Relaxed structures from a DFT study of Ru at the Σ9 (111)/(-1-15)[1-10] asymmetric tilt grain boundary in fcc Cu

They can include metastable forms and reference structures, such as a clean host or a free molecule. Learned potentials proposed many of the starting structures, and made any amorphous part.

A periodic cell (Cu215Ru), relaxed in r2SCAN with the first 36 atoms held:
216
Lattice="7.5851 0 0 0 13.1378 0 0 6.1468 25.0538" pbc="T T T"
Cu 1.896 10.55 0.314
Cu 4.425 10.55 0.314
Cu 6.953 10.55 0.314
Cu 0.632 3.901 0.611
Cu 3.16 3.901 0.611
Cu 5.689 3.901 0.611
Cu 0.632 8.397 0.719
Cu 3.16 8.397 0.719
Cu 5.689 8.397 0.719
Cu 0.632 12.744 0.746
Cu 3.16 12.744 0.746
Cu 5.689 12.744 0.746
Cu 1.896 1.789 0.836
Cu 4.425 1.789 0.836
Cu 6.953 1.789 0.836
Cu 1.896 6.117 0.781
Cu 4.425 6.117 0.781
Cu 6.953 6.117 0.781
Cu 0.632 15.671 23.063
Cu 3.16 15.671 23.063
Cu 5.689 15.671 23.063
Cu 1.896 9.427 23.231
Cu 4.425 9.427 23.231
Cu 6.953 9.427 23.231
Cu 0.632 18.055 23.549
Cu 3.16 18.055 23.549
Cu 5.689 18.055 23.549
Cu 0.632 11.553 23.761
Cu 3.16 11.553 23.761
Cu 5.689 11.553 23.761
Cu 0.632 7.413 23.896
Cu 3.16 7.413 23.896
Cu 5.689 7.413 23.896
Cu 1.896 13.727 23.872
Cu 4.425 13.727 23.872
Cu 6.953 13.727 23.872
Cu 0.636 9.896 2.624
Cu 3.164 9.897 2.624
Cu 5.692 9.896 2.625
Cu 1.899 12.026 2.743
Cu 4.428 12.028 2.745
Cu 6.955 12.027 2.745
Cu 0.635 1.077 2.838
Cu 3.163 1.078 2.838
Cu 5.692 1.078 2.837
Cu 1.901 3.289 2.792
Cu 4.43 3.29 2.791
Cu 6.958 3.29 2.791
Cu 0.636 5.439 2.806
Cu 3.165 5.439 2.806
Cu 5.692 5.44 2.807
Cu 1.9 7.663 2.764
Cu 4.429 7.663 2.76
Cu 6.957 7.663 2.759
Cu 1.904 9.147 4.749
Cu 4.433 9.146 4.747
Cu 6.962 9.146 4.746
Cu 0.639 6.933 4.818
Cu 3.17 6.934 4.817
Cu 5.697 6.935 4.816
Cu 0.639 11.312 4.788
Cu 3.168 11.312 4.787
Cu 5.696 11.312 4.788
Cu 0.639 2.556 4.871
Cu 3.17 2.556 4.871
Cu 5.697 2.556 4.869
Cu 1.904 4.733 4.879
Cu 4.433 4.733 4.883
Cu 6.96 4.733 4.883
Cu 1.904 13.496 4.852
Cu 4.432 13.498 4.851
Cu 6.96 13.498 4.851
Cu 0.64 8.409 6.832
Cu 3.169 8.409 6.831
Cu 5.698 8.409 6.831
Cu 1.906 1.827 6.932
Cu 4.435 1.827 6.934
Cu 6.961 1.827 6.934
Cu 1.905 6.209 6.889
Cu 4.434 6.21 6.893
Cu 6.96 6.209 6.894
Cu 1.904 10.585 6.85
Cu 4.433 10.583 6.852
Cu 6.961 10.583 6.851
Cu 0.64 12.778 6.874
Cu 3.171 12.778 6.874
Cu 5.698 12.778 6.872
Cu 0.641 3.996 6.965
Cu 3.169 3.996 6.966
Cu 5.697 3.994 6.965
Cu 0.645 5.482 8.947
Cu 3.171 5.484 8.947
Cu 5.7 5.477 8.946
Cu 1.909 7.702 8.904
Cu 4.438 7.703 8.905
Cu 6.965 7.703 8.906
Cu 5.701 9.849 8.935
Cu 0.644 9.851 8.931
Cu 3.171 9.851 8.931
Cu 1.91 12.062 8.885
Cu 4.439 12.06 8.887
Cu 6.965 12.061 8.887
Cu 0.646 14.25 8.978
Cu 5.702 14.248 8.982
Cu 3.172 14.25 8.978
Cu 1.908 3.244 9.086
Cu 4.435 3.243 9.085
Cu 6.965 3.244 9.085
Cu 0.649 7.027 10.93
Cu 3.178 7.028 10.93
Cu 5.706 7.02 10.927
Cu 5.707 11.35 10.893
Cu 0.653 11.352 10.891
Cu 3.175 11.352 10.892
Cu 1.911 4.744 10.985
Cu 4.437 4.745 10.982
Cu 6.969 4.745 10.982
Cu 1.913 13.526 10.983
Cu 4.439 13.533 10.978
Cu 6.972 13.532 10.979
Cu 1.916 9.239 11.109
Cu 4.441 9.241 11.118
Cu 6.976 9.241 11.12
Cu 0.648 15.73 11.402
Cu 3.174 15.729 11.402
Cu 5.704 15.736 11.393
Cu 0.636 5.55 12.883
Cu 5.697 5.547 12.884
Cu 3.173 5.55 12.884
Cu 1.909 11.857 12.908
Cu 4.438 11.869 12.883
Cu 6.968 11.867 12.884
Cu 1.906 7.711 12.999
Cu 4.438 7.72 13.005
Cu 6.957 7.72 13.006
Cu 1.911 14.377 13.223
Cu 4.447 14.39 13.217
Cu 6.962 14.389 13.217
Cu 0.643 9.836 13.535
Cu 3.174 9.836 13.53
Cu 5.701 9.846 13.529
Cu 1.904 3.619 13.719
Cu 4.433 3.625 13.735
Cu 6.96 3.625 13.732
Cu 0.623 12.8 14.716
Cu 3.194 12.802 14.712
Cu 5.703 12.776 14.723
Cu 1.903 6.074 14.859
Cu 4.43 6.114 14.865
Cu 6.96 6.111 14.865
Cu 1.908 8.444 15.302
Cu 4.439 8.519 15.315
Cu 6.964 8.516 15.316
Cu 5.701 15.149 15.277
Cu 0.643 15.161 15.275
Cu 3.173 15.161 15.274
Ru 1.909 10.885 15.698
Cu 4.457 10.92 15.751
Cu 6.942 10.915 15.751
Cu 0.635 4.339 15.964
Cu 3.171 4.339 15.966
Cu 5.695 4.341 15.957
Cu 1.906 13.442 16.718
Cu 4.434 13.445 16.724
Cu 6.961 13.445 16.725
Cu 0.639 6.873 16.825
Cu 3.169 6.874 16.826
Cu 5.697 6.89 16.825
Cu 0.64 9.272 17.345
Cu 3.173 9.273 17.345
Cu 5.696 9.291 17.348
Cu 1.903 15.833 17.371
Cu 4.432 15.833 17.371
Cu 6.961 15.834 17.372
Cu 0.636 11.655 17.893
Cu 3.166 11.654 17.894
Cu 5.694 11.662 17.901
Cu 1.902 5.118 18.025
Cu 4.434 5.12 18.021
Cu 6.956 5.121 18.02
Cu 0.641 14.162 18.771
Cu 3.168 14.161 18.771
Cu 5.697 14.16 18.768
Cu 1.905 7.618 18.873
Cu 4.434 7.62 18.872
Cu 6.96 7.621 18.872
Cu 1.901 9.991 19.415
Cu 4.428 9.991 19.42
Cu 6.957 9.992 19.419
Cu 0.636 16.585 19.42
Cu 3.168 16.584 19.419
Cu 5.694 16.586 19.42
Cu 1.9 12.39 19.939
Cu 4.428 12.389 19.943
Cu 6.957 12.39 19.943
Cu 0.635 5.845 20.059
Cu 3.165 5.844 20.059
Cu 5.692 5.844 20.063
Cu 4.433 14.947 20.836
Cu 6.957 14.947 20.836
Cu 1.903 14.951 20.838
Cu 0.637 8.379 21.007
Cu 3.165 8.38 21.01
Cu 5.694 8.382 21.018
Cu 0.632 10.765 21.45
Cu 3.156 10.766 21.45
Cu 5.687 10.769 21.454
Cu 1.898 17.282 21.506
Cu 4.425 17.279 21.508
Cu 6.955 17.279 21.507
Cu 0.638 13.165 21.896
Cu 3.165 13.166 21.896
Cu 5.694 13.167 21.9
Cu 1.897 6.533 22.047
Cu 4.425 6.532 22.047
Cu 6.955 6.532 22.047

A periodic cell (Cu215Ru), relaxed in r2SCAN with the first 36 atoms held:
216
Lattice="7.5851 0 0 0 13.1378 0 0 6.1468 25.0538" pbc="T T T"
Cu 1.896 10.55 0.314
Cu 4.425 10.55 0.314
Cu 6.953 10.55 0.314
Cu 0.632 3.901 0.611
Cu 3.16 3.901 0.611
Cu 5.689 3.901 0.611
Cu 0.632 8.397 0.719
Cu 3.16 8.397 0.719
Cu 5.689 8.397 0.719
Cu 0.632 12.744 0.746
Cu 3.16 12.744 0.746
Cu 5.689 12.744 0.746
Cu 1.896 1.789 0.836
Cu 4.425 1.789 0.836
Cu 6.953 1.789 0.836
Cu 1.896 6.117 0.781
Cu 4.425 6.117 0.781
Cu 6.953 6.117 0.781
Cu 0.632 15.671 23.063
Cu 3.16 15.671 23.063
Cu 5.689 15.671 23.063
Cu 1.896 9.427 23.231
Cu 4.425 9.427 23.231
Cu 6.953 9.427 23.231
Cu 0.632 18.055 23.549
Cu 3.16 18.055 23.549
Cu 5.689 18.055 23.549
Cu 0.632 11.553 23.761
Cu 3.16 11.553 23.761
Cu 5.689 11.553 23.761
Cu 0.632 7.413 23.896
Cu 3.16 7.413 23.896
Cu 5.689 7.413 23.896
Cu 1.896 13.727 23.872
Cu 4.425 13.727 23.872
Cu 6.953 13.727 23.872
Cu 0.636 9.892 2.626
Cu 3.166 9.892 2.625
Cu 5.693 9.893 2.625
Cu 1.9 12.022 2.737
Cu 4.429 12.025 2.741
Cu 6.957 12.024 2.742
Cu 0.636 1.076 2.834
Cu 3.164 1.077 2.834
Cu 5.693 1.076 2.835
Cu 1.902 3.288 2.789
Cu 4.431 3.289 2.791
Cu 6.956 3.288 2.792
Cu 0.637 5.437 2.808
Cu 3.165 5.437 2.808
Cu 5.693 5.438 2.806
Cu 1.901 7.659 2.762
Cu 4.427 7.658 2.764
Cu 6.958 7.658 2.763
Cu 1.906 9.138 4.749
Cu 4.434 9.138 4.748
Cu 6.963 9.139 4.748
Cu 0.643 6.926 4.824
Cu 3.169 6.925 4.823
Cu 5.698 6.928 4.821
Cu 0.641 11.304 4.779
Cu 3.17 11.304 4.78
Cu 5.698 11.307 4.783
Cu 1.905 13.491 4.839
Cu 4.433 13.497 4.843
Cu 6.962 13.497 4.843
Cu 0.641 2.555 4.865
Cu 3.171 2.555 4.865
Cu 5.697 2.555 4.87
Cu 1.906 4.729 4.886
Cu 4.434 4.73 4.887
Cu 6.962 4.728 4.887
Cu 0.641 8.4 6.838
Cu 3.171 8.399 6.837
Cu 5.698 8.401 6.835
Cu 1.906 10.571 6.843
Cu 4.435 10.572 6.845
Cu 6.962 10.571 6.845
Cu 1.907 1.811 6.911
Cu 4.437 1.823 6.925
Cu 6.961 1.824 6.923
Cu 1.905 6.207 6.902
Cu 4.434 6.205 6.899
Cu 6.961 6.205 6.898
Cu 0.641 12.762 6.851
Cu 3.174 12.764 6.852
Cu 5.7 12.773 6.86
Cu 0.639 3.991 6.975
Cu 3.169 3.993 6.975
Cu 5.697 3.992 6.971
Cu 1.909 7.702 8.917
Cu 4.438 7.7 8.914
Cu 6.965 7.7 8.914
Cu 0.645 9.846 8.932
Cu 3.173 9.844 8.932
Cu 5.702 9.842 8.931
Cu 4.443 12.047 8.867
Cu 6.964 12.048 8.867
Cu 1.911 12.05 8.865
Cu 0.627 14.206 8.945
Cu 3.191 14.208 8.947
Cu 0.641 5.491 8.963
Cu 3.177 5.493 8.963
Cu 5.702 5.477 8.957
Cu 5.701 14.232 8.961
Ru 1.908 3.225 9.14
Cu 4.459 3.23 9.099
Cu 6.943 3.228 9.102
Cu 0.644 7.047 10.948
Cu 3.179 7.049 10.949
Cu 5.704 7.036 10.943
Cu 0.649 11.376 10.865
Cu 3.178 11.375 10.865
Cu 5.707 11.373 10.869
Cu 1.909 4.799 11.039
Cu 4.437 4.755 10.998
Cu 6.968 4.757 10.997
Cu 1.91 13.572 10.955
Cu 4.439 13.558 10.97
Cu 6.968 13.559 10.969
Cu 1.914 9.266 11.127
Cu 4.445 9.263 11.125
Cu 6.971 9.263 11.125
Cu 0.647 15.758 11.443
Cu 3.177 15.757 11.441
Cu 5.704 15.751 11.44
Cu 0.633 5.578 12.918
Cu 3.178 5.578 12.919
Cu 5.698 5.561 12.899
Cu 1.912 11.883 12.853
Cu 4.439 11.876 12.86
Cu 6.97 11.877 12.859
Cu 1.904 7.745 13.021
Cu 4.437 7.748 13.022
Cu 6.957 7.748 13.022
Cu 1.916 14.373 13.226
Cu 4.445 14.37 13.231
Cu 6.971 14.369 13.231
Cu 0.647 9.876 13.572
Cu 3.174 9.875 13.57
Cu 5.704 9.878 13.57
Cu 1.906 3.628 13.725
Cu 4.436 3.618 13.725
Cu 6.963 3.618 13.726
Cu 0.649 12.745 14.719
Cu 3.175 12.745 14.719
Cu 5.705 12.743 14.723
Cu 1.902 6.121 14.887
Cu 4.439 6.12 14.886
Cu 6.952 6.12 14.886
Cu 1.914 8.516 15.331
Cu 4.442 8.516 15.331
Cu 6.97 8.515 15.331
Cu 0.647 15.14 15.269
Cu 3.173 15.141 15.27
Cu 5.703 15.135 15.28
Cu 1.907 10.904 15.77
Cu 4.434 10.903 15.77
Cu 6.966 10.903 15.771
Cu 0.637 4.336 15.947
Cu 3.167 4.336 15.947
Cu 5.694 4.332 15.951
Cu 1.908 13.436 16.714
Cu 4.434 13.436 16.714
Cu 6.968 13.436 16.715
Cu 0.64 6.89 16.841
Cu 3.172 6.89 16.84
Cu 5.698 6.892 16.847
Cu 0.643 9.287 17.362
Cu 3.17 9.286 17.362
Cu 5.7 9.288 17.36
Cu 1.904 15.833 17.362
Cu 4.43 15.831 17.363
Cu 6.963 15.832 17.363
Cu 0.639 11.66 17.904
Cu 3.166 11.66 17.903
Cu 5.696 11.662 17.9
Cu 1.901 5.119 18.012
Cu 4.429 5.118 18.013
Cu 6.958 5.118 18.013
Cu 0.641 14.162 18.764
Cu 3.168 14.161 18.763
Cu 5.697 14.162 18.76
Cu 1.905 7.623 18.885
Cu 4.433 7.626 18.887
Cu 6.962 7.627 18.887
Cu 1.901 9.997 19.428
Cu 4.43 9.998 19.426
Cu 6.957 9.999 19.427
Cu 0.638 16.585 19.414
Cu 3.164 16.585 19.414
Cu 5.694 16.584 19.41
Cu 1.9 12.395 19.945
Cu 4.429 12.396 19.945
Cu 6.957 12.397 19.946
Cu 0.634 5.842 20.057
Cu 3.164 5.842 20.057
Cu 5.691 5.842 20.056
Cu 1.902 14.949 20.831
Cu 4.431 14.948 20.829
Cu 6.958 14.949 20.83
Cu 0.637 8.384 21.023
Cu 3.165 8.383 21.022
Cu 5.693 8.384 21.025
Cu 0.63 10.771 21.456
Cu 3.159 10.771 21.456
Cu 5.687 10.772 21.456
Cu 1.897 17.279 21.506
Cu 4.426 17.278 21.505
Cu 6.953 17.278 21.505
Cu 0.637 13.17 21.899
Cu 3.166 13.17 21.899
Cu 5.693 13.171 21.9
Cu 1.897 6.53 22.045
Cu 4.425 6.529 22.047
Cu 6.953 6.53 22.046

A periodic cell (Cu215Ru), relaxed in r2SCAN with the first 36 atoms held:
216
Lattice="7.5851 0 0 0 13.1378 0 0 6.1468 25.0538" pbc="T T T"
Cu 1.896 10.55 0.314
Cu 4.425 10.55 0.314
Cu 6.953 10.55 0.314
Cu 0.632 3.901 0.611
Cu 3.16 3.901 0.611
Cu 5.689 3.901 0.611
Cu 0.632 8.397 0.719
Cu 3.16 8.397 0.719
Cu 5.689 8.397 0.719
Cu 0.632 12.744 0.746
Cu 3.16 12.744 0.746
Cu 5.689 12.744 0.746
Cu 1.896 1.789 0.836
Cu 4.425 1.789 0.836
Cu 6.953 1.789 0.836
Cu 1.896 6.117 0.781
Cu 4.425 6.117 0.781
Cu 6.953 6.117 0.781
Cu 0.632 15.671 23.063
Cu 3.16 15.671 23.063
Cu 5.689 15.671 23.063
Cu 1.896 9.427 23.231
Cu 4.425 9.427 23.231
Cu 6.953 9.427 23.231
Cu 0.632 18.055 23.549
Cu 3.16 18.055 23.549
Cu 5.689 18.055 23.549
Cu 0.632 11.553 23.761
Cu 3.16 11.553 23.761
Cu 5.689 11.553 23.761
Cu 0.632 7.413 23.896
Cu 3.16 7.413 23.896
Cu 5.689 7.413 23.896
Cu 1.896 13.727 23.872
Cu 4.425 13.727 23.872
Cu 6.953 13.727 23.872
Cu 0.635 9.899 2.624
Cu 3.163 9.901 2.621
Cu 5.692 9.901 2.62
Cu 1.899 12.03 2.741
Cu 4.427 12.031 2.743
Cu 6.955 12.03 2.742
Cu 0.635 1.082 2.834
Cu 3.163 1.081 2.833
Cu 5.693 1.082 2.833
Cu 1.9 3.295 2.786
Cu 4.429 3.294 2.791
Cu 6.959 3.294 2.788
Cu 0.636 5.444 2.805
Cu 3.165 5.444 2.806
Cu 5.692 5.444 2.806
Cu 1.899 7.667 2.759
Cu 4.428 7.667 2.76
Cu 6.957 7.667 2.759
Cu 1.905 9.151 4.745
Cu 4.432 9.154 4.744
Cu 6.96 9.151 4.746
Cu 0.64 6.94 4.816
Cu 3.168 6.942 4.813
Cu 5.698 6.941 4.814
Cu 0.639 11.317 4.782
Cu 3.167 11.317 4.784
Cu 5.696 11.317 4.784
Cu 1.904 13.504 4.84
Cu 4.432 13.508 4.841
Cu 6.96 13.505 4.841
Cu 0.641 2.564 4.864
Cu 3.168 2.563 4.864
Cu 5.698 2.563 4.864
Cu 1.905 4.74 4.879
Cu 4.432 4.74 4.881
Cu 6.96 4.74 4.879
Cu 0.641 8.417 6.829
Cu 3.172 8.42 6.831
Cu 5.695 8.419 6.832
Cu 1.905 10.59 6.846
Cu 4.433 10.593 6.848
Cu 6.962 10.59 6.846
Cu 1.906 1.836 6.92
Cu 4.435 1.842 6.928
Cu 6.963 1.836 6.92
Cu 1.907 6.221 6.888
Cu 4.434 6.225 6.882
Cu 6.961 6.221 6.888
Cu 0.642 12.788 6.854
Cu 3.171 12.791 6.856
Cu 5.698 12.791 6.855
Cu 0.642 4.005 6.96
Cu 3.171 4.005 6.962
Cu 5.696 4.005 6.962
Cu 0.647 5.5 8.934
Cu 3.184 5.499 8.932
Cu 5.694 5.499 8.932
Cu 1.915 7.718 8.904
Cu 4.438 7.713 8.92
Cu 6.963 7.718 8.907
Cu 0.646 9.855 8.933
Cu 3.175 9.861 8.933
Cu 5.702 9.861 8.932
Cu 1.912 12.079 8.861
Cu 4.44 12.081 8.864
Cu 6.968 12.079 8.861
Cu 0.647 14.26 8.959
Cu 3.175 14.263 8.964
Cu 5.704 14.263 8.964
Cu 1.913 3.246 9.072
Cu 6.967 3.247 9.072
Cu 4.439 3.257 9.102
Cu 0.651 11.385 10.849
Cu 1.935 4.766 10.934
Cu 6.944 4.768 10.931
Cu 0.651 7.072 10.923
Cu 3.181 11.386 10.852
Cu 5.706 11.386 10.853
Cu 4.439 4.772 10.985
Cu 3.178 7.045 10.95
Cu 5.705 7.044 10.951
Cu 1.908 13.571 10.963
Cu 4.442 13.569 10.966
Cu 6.974 13.572 10.963
Cu 1.922 9.279 11.139
Cu 4.446 9.269 11.14
Cu 6.971 9.277 11.136
Cu 3.176 15.754 11.427
Cu 5.705 15.754 11.427
Cu 0.648 15.786 11.48
Cu 1.912 11.851 12.845
Cu 4.44 11.869 12.846
Cu 6.97 11.853 12.845
Ru 0.641 5.519 12.898
Cu 3.181 5.537 12.909
Cu 5.688 5.536 12.909
Cu 4.435 7.733 13.03
Cu 1.909 7.756 13.035
Cu 6.959 7.755 13.034
Cu 1.921 14.331 13.231
Cu 6.969 14.333 13.231
Cu 4.444 14.362 13.229
Cu 0.647 9.879 13.615
Cu 3.179 9.872 13.595
Cu 5.7 9.874 13.596
Cu 4.432 3.598 13.745
Cu 1.932 3.56 13.756
Cu 6.935 3.56 13.761
Cu 0.649 12.711 14.716
Cu 3.179 12.71 14.717
Cu 5.703 12.712 14.716
Cu 1.931 6.134 14.916
Cu 4.431 6.109 14.894
Cu 6.93 6.134 14.916
Cu 0.647 15.107 15.277
Cu 3.182 15.099 15.285
Cu 5.695 15.099 15.285
Cu 1.918 8.515 15.354
Cu 4.443 8.504 15.35
Cu 6.969 8.514 15.353
Cu 1.911 10.892 15.796
Cu 4.438 10.89 15.797
Cu 6.964 10.892 15.794
Cu 0.639 4.33 15.919
Cu 5.691 4.312 15.95
Cu 3.168 4.313 15.95
Cu 1.909 13.413 16.714
Cu 4.438 13.406 16.721
Cu 6.966 13.413 16.714
Cu 0.642 6.882 16.855
Cu 3.179 6.884 16.869
Cu 5.689 6.885 16.87
Cu 0.644 9.278 17.381
Cu 3.174 9.275 17.384
Cu 5.7 9.275 17.382
Cu 1.899 15.819 17.358
Cu 4.433 15.815 17.364
Cu 6.965 15.819 17.357
Cu 3.166 11.648 17.919
Cu 5.7 11.649 17.919
Cu 0.639 11.652 17.919
Cu 1.899 5.102 18.009
Cu 4.429 5.101 18.014
Cu 6.959 5.102 18.008
Cu 0.64 14.15 18.762
Cu 3.168 14.152 18.761
Cu 5.699 14.152 18.761
Cu 1.903 7.616 18.902
Cu 4.433 7.621 18.917
Cu 6.963 7.616 18.902
Cu 1.901 9.99 19.442
Cu 4.432 9.993 19.438
Cu 6.961 9.991 19.443
Cu 0.636 16.574 19.41
Cu 3.165 16.573 19.412
Cu 5.694 16.573 19.411
Cu 1.901 12.392 19.953
Cu 4.43 12.394 19.952
Cu 6.957 12.392 19.954
Cu 0.634 5.827 20.057
Cu 3.163 5.828 20.057
Cu 5.692 5.827 20.056
Cu 1.902 14.943 20.828
Cu 4.431 14.943 20.83
Cu 6.959 14.943 20.828
Cu 0.637 8.38 21.037
Cu 3.164 8.383 21.039
Cu 5.696 8.383 21.038
Cu 0.633 10.772 21.462
Cu 3.164 10.771 21.462
Cu 5.688 10.771 21.462
Cu 1.897 17.271 21.504
Cu 4.426 17.272 21.506
Cu 6.954 17.271 21.504
Cu 0.637 13.171 21.903
Cu 3.165 13.169 21.902
Cu 5.694 13.17 21.902
Cu 1.898 6.523 22.045
Cu 4.426 6.524 22.045
Cu 6.953 6.523 22.045

A slab (Cu215Ru), relaxed in r2SCAN with the first 36 atoms held:
216
Lattice="7.5851 0 0 0 13.1378 0 0 0 36.36" pbc="T T F"
Cu 0.634 2.524 16.839
Cu 3.162 2.524 16.839
Cu 5.69 2.524 16.839
Cu 1.898 9.424 17.022
Cu 4.426 9.424 17.022
Cu 6.955 9.424 17.022
Cu 0.634 4.901 17.358
Cu 3.162 4.901 17.358
Cu 5.69 4.901 17.358
Cu 0.634 11.555 17.568
Cu 3.162 11.555 17.568
Cu 5.69 11.555 17.568
Cu 1.898 0.599 17.704
Cu 4.426 0.599 17.704
Cu 6.955 0.599 17.704
Cu 0.634 7.413 17.713
Cu 3.162 7.413 17.713
Cu 5.69 7.413 17.713
Cu 1.898 3.541 19.184
Cu 4.426 3.541 19.184
Cu 6.955 3.541 19.184
Cu 0.634 10.026 19.457
Cu 3.162 10.026 19.457
Cu 5.69 10.026 19.457
Cu 0.634 1.389 19.61
Cu 3.162 1.389 19.61
Cu 5.69 1.389 19.61
Cu 0.634 5.734 19.612
Cu 3.162 5.734 19.612
Cu 5.69 5.734 19.612
Cu 1.898 12.249 19.642
Cu 4.426 12.249 19.642
Cu 6.955 12.249 19.642
Cu 1.898 7.91 19.709
Cu 4.426 7.91 19.709
Cu 6.955 7.91 19.709
Cu 0.651 5.749 6.522
Cu 3.185 5.751 6.523
Cu 5.702 5.751 6.524
Cu 1.921 11.88 6.474
Cu 4.444 11.91 6.474
Cu 6.966 11.88 6.473
Cu 1.918 7.943 6.803
Cu 6.971 7.945 6.802
Cu 4.445 7.956 6.802
Cu 1.938 1.219 6.996
Cu 4.445 1.241 7.025
Cu 6.951 1.218 6.998
Cu 1.921 3.798 7.588
Cu 4.445 3.782 7.604
Cu 6.967 3.798 7.588
Cu 0.651 10.054 7.577
Cu 3.178 10.064 7.579
Cu 5.709 10.063 7.58
Cu 0.65 12.67 8.374
Cu 3.181 12.692 8.384
Cu 5.706 12.691 8.384
Cu 1.916 6.173 8.536
Cu 4.442 6.167 8.54
Cu 6.969 6.173 8.537
Cu 3.199 2.046 9
Cu 5.69 2.048 8.999
Ru 0.651 2.055 8.975
Cu 1.916 8.556 9.154
Cu 4.444 8.559 9.151
Cu 6.973 8.556 9.153
Cu 1.914 10.958 9.693
Cu 4.44 10.966 9.69
Cu 6.967 10.957 9.692
Cu 3.174 4.417 9.767
Cu 5.705 4.417 9.766
Cu 0.648 4.453 9.782
Cu 1.919 0.296 10.424
Cu 4.438 0.303 10.421
Cu 6.959 0.295 10.423
Cu 0.648 6.894 10.576
Cu 3.177 6.884 10.57
Cu 5.705 6.884 10.571
Cu 1.918 2.725 11.125
Cu 4.438 2.714 11.111
Cu 6.959 2.723 11.125
Cu 0.647 9.301 11.188
Cu 3.177 9.295 11.184
Cu 5.703 9.296 11.184
Cu 4.436 5.144 11.828
Cu 1.91 5.155 11.838
Cu 6.963 5.155 11.838
Cu 0.643 11.71 11.752
Cu 3.173 11.703 11.757
Cu 5.698 11.705 11.756
Cu 0.642 1.034 12.502
Cu 3.172 1.031 12.507
Cu 5.698 1.031 12.506
Cu 1.911 7.623 12.658
Cu 4.437 7.619 12.656
Cu 6.963 7.623 12.658
Cu 0.641 3.456 13.187
Cu 3.173 3.453 13.189
Cu 5.694 3.452 13.188
Cu 1.905 10.012 13.235
Cu 4.433 10.009 13.237
Cu 6.962 10.012 13.235
Cu 1.901 12.435 13.773
Cu 4.43 12.436 13.775
Cu 6.959 12.434 13.773
Cu 0.64 5.861 13.875
Cu 3.171 5.854 13.872
Cu 5.695 5.853 13.871
Cu 1.903 1.81 14.59
Cu 4.432 1.812 14.598
Cu 6.961 1.809 14.589
Cu 0.64 8.386 14.812
Cu 3.168 8.384 14.809
Cu 5.697 8.384 14.81
Cu 1.9 4.14 15.294
Cu 4.43 4.142 15.3
Cu 6.958 4.14 15.294
Cu 0.633 10.786 15.259
Cu 3.16 10.786 15.259
Cu 5.69 10.787 15.258
Cu 0.637 0.059 15.726
Cu 3.165 0.059 15.727
Cu 5.694 0.059 15.727
Cu 1.901 6.533 15.863
Cu 4.429 6.535 15.86
Cu 6.956 6.533 15.863
Cu 0.64 2.891 21.512
Cu 3.169 2.892 21.51
Cu 5.697 2.892 21.51
Cu 1.904 0.658 21.645
Cu 4.432 0.658 21.644
Cu 6.961 0.658 21.645
Cu 1.903 5.021 21.62
Cu 4.432 5.021 21.62
Cu 6.961 5.021 21.62
Cu 1.905 9.425 21.643
Cu 4.434 9.425 21.643
Cu 6.962 9.425 21.642
Cu 0.639 7.205 21.715
Cu 3.168 7.206 21.716
Cu 5.696 7.206 21.716
Cu 0.64 11.578 21.662
Cu 3.168 11.578 21.663
Cu 5.697 11.578 21.662
Cu 1.913 2.143 23.637
Cu 4.441 2.143 23.636
Cu 6.969 2.143 23.637
Cu 0.647 4.309 23.672
Cu 3.175 4.309 23.67
Cu 5.704 4.309 23.67
Cu 1.911 6.488 23.738
Cu 4.439 6.487 23.738
Cu 6.967 6.487 23.738
Cu 0.648 8.692 23.722
Cu 3.176 8.693 23.722
Cu 5.705 8.693 23.723
Cu 1.911 10.877 23.722
Cu 4.44 10.878 23.722
Cu 6.968 10.877 23.722
Cu 0.648 13.072 23.698
Cu 3.176 13.072 23.697
Cu 5.704 13.072 23.697
Cu 0.647 1.406 25.726
Cu 3.176 1.405 25.727
Cu 5.704 1.405 25.727
Cu 1.911 3.587 25.738
Cu 4.439 3.587 25.737
Cu 6.968 3.587 25.738
Cu 0.647 5.765 25.781
Cu 3.176 5.765 25.781
Cu 5.704 5.765 25.781
Cu 1.912 7.96 25.786
Cu 4.44 7.96 25.786
Cu 6.968 7.96 25.786
Cu 0.647 10.152 25.784
Cu 3.175 10.152 25.783
Cu 5.704 10.152 25.783
Cu 1.911 12.347 25.767
Cu 4.439 12.347 25.767
Cu 6.967 12.347 25.767
Cu 1.921 0.68 27.8
Cu 4.45 0.679 27.8
Cu 6.978 0.68 27.8
Cu 0.656 2.864 27.798
Cu 3.185 2.864 27.798
Cu 5.713 2.864 27.798
Cu 1.92 5.046 27.828
Cu 4.449 5.046 27.827
Cu 6.977 5.046 27.828
Cu 0.657 7.237 27.84
Cu 3.186 7.237 27.84
Cu 5.714 7.237 27.84
Cu 1.921 9.428 27.84
Cu 4.449 9.428 27.839
Cu 6.977 9.428 27.84
Cu 0.657 11.622 27.826
Cu 3.185 11.621 27.826
Cu 5.713 11.621 27.826
Cu 1.925 2.137 29.845
Cu 4.453 2.137 29.845
Cu 6.982 2.137 29.845
Cu 3.19 13.089 29.85
Cu 5.718 13.089 29.85
Cu 0.66 4.319 29.863
Cu 3.188 4.319 29.862
Cu 5.717 4.319 29.862
Cu 1.925 6.509 29.879
Cu 4.454 6.509 29.879
Cu 6.982 6.509 29.879
Cu 0.66 8.702 29.882
Cu 3.189 8.702 29.881
Cu 5.717 8.702 29.882
Cu 1.925 10.896 29.871
Cu 4.453 10.896 29.871
Cu 6.982 10.896 29.871
Cu 0.661 13.09 29.85
